Relaxed structures: P63/mmc Ta4AlC3(0001) on P63/mmc Ru(0001)

3 cells of Ta4AlC3(0001) on 4 of Ru(0001), with [01-10] along [11-20]; the film is strained by −0.1% and −0.1% in the plane and +0.2% along its normal. The learned potential PET-MAD placed the film on the substrate, for up to three pairs of terminations. DFT then relaxed up to 6 Å on each side of the interface, with the rest of the substrate held and the rest of the film rigid, and the same atoms of each slab alone.

The interface (3 Al, 9 C, 24 Ru and 12 Ta atoms), relaxed in r2SCAN+rVV10:
48
Lattice="5.3983 0 0 -2.6992 4.6751 0 0 0 35.84" pbc="T T F"
Ru 0.001 1.557 6.591
Ru 2.7 1.557 6.591
Ru -1.349 3.895 6.591
Ru 1.35 3.895 6.591
Ru 1.35 0.779 8.643
Ru 4.049 0.779 8.643
Ru 0 3.117 8.643
Ru 2.699 3.117 8.643
Ru -0.001 1.557 10.794
Ru 2.699 1.557 10.794
Ru -1.35 3.895 10.794
Ru 1.349 3.895 10.794
Ru 1.341 0.784 12.939
Ru 4.048 0.784 12.923
Ru -0.015 3.128 12.921
Ru 2.686 3.117 12.92
Ru 2.712 1.539 15.029
Ru 0.006 1.589 15.029
Ru -1.381 3.888 15.03
Ru 1.346 3.899 15.045
Ru 1.336 0.774 17.151
Ru 4.157 0.758 17.161
Ru 2.602 3.029 17.156
Ru -0.037 3.247 17.166
Ta 3.085 0.775 19.459
Ta 0.445 2.279 19.458
Ta -2.24 3.916 19.462
C 1.33 0.765 20.735
C 4.031 2.324 20.661
C 1.329 3.882 20.651
Ta 4.925 0.773 21.956
Ta 2.237 2.329 21.957
Ta -0.468 3.877 21.954
C 3.128 0.764 23.298
C 0.432 2.323 23.298
C 3.13 3.884 23.299
Ta 1.331 0.764 24.614
Ta 4.03 2.322 24.614
Ta 1.331 3.88 24.614
C 4.928 0.765 25.901
C 2.229 2.324 25.901
C -0.47 3.882 25.901
Ta 3.127 0.767 27.094
Ta 0.428 2.326 27.094
Ta 3.127 3.884 27.094
Al 1.339 0.762 29.286
Al 4.038 2.321 29.286
Al 1.339 3.879 29.286

The strained slab of P63/mmc Ta4AlC3(0001) alone (3 Al, 9 C and 12 Ta atoms), relaxed in r2SCAN+rVV10:
24
Lattice="5.3983 0 0 -2.6992 4.6751 0 0 0 23.04" pbc="T T F"
Ta 3.152 0.779 6.636
Ta 0.453 2.337 6.636
Ta -2.246 3.896 6.636
C 1.349 0.773 7.791
C 4.048 2.331 7.791
C 1.349 3.889 7.791
Ta 4.946 0.77 9.093
Ta 2.247 2.328 9.093
Ta -0.452 3.886 9.093
C 3.147 0.77 10.435
C 0.448 2.329 10.435
C 3.147 3.887 10.435
Ta 1.348 0.768 11.751
Ta 4.047 2.327 11.751
Ta 1.348 3.885 11.751
C 4.946 0.77 13.037
C 2.246 2.328 13.037
C -0.453 3.887 13.037
Ta 3.144 0.772 14.23
Ta 0.445 2.33 14.23
Ta 3.144 3.889 14.23
Al 1.356 0.767 16.423
Al 4.055 2.325 16.423
Al 1.356 3.884 16.423
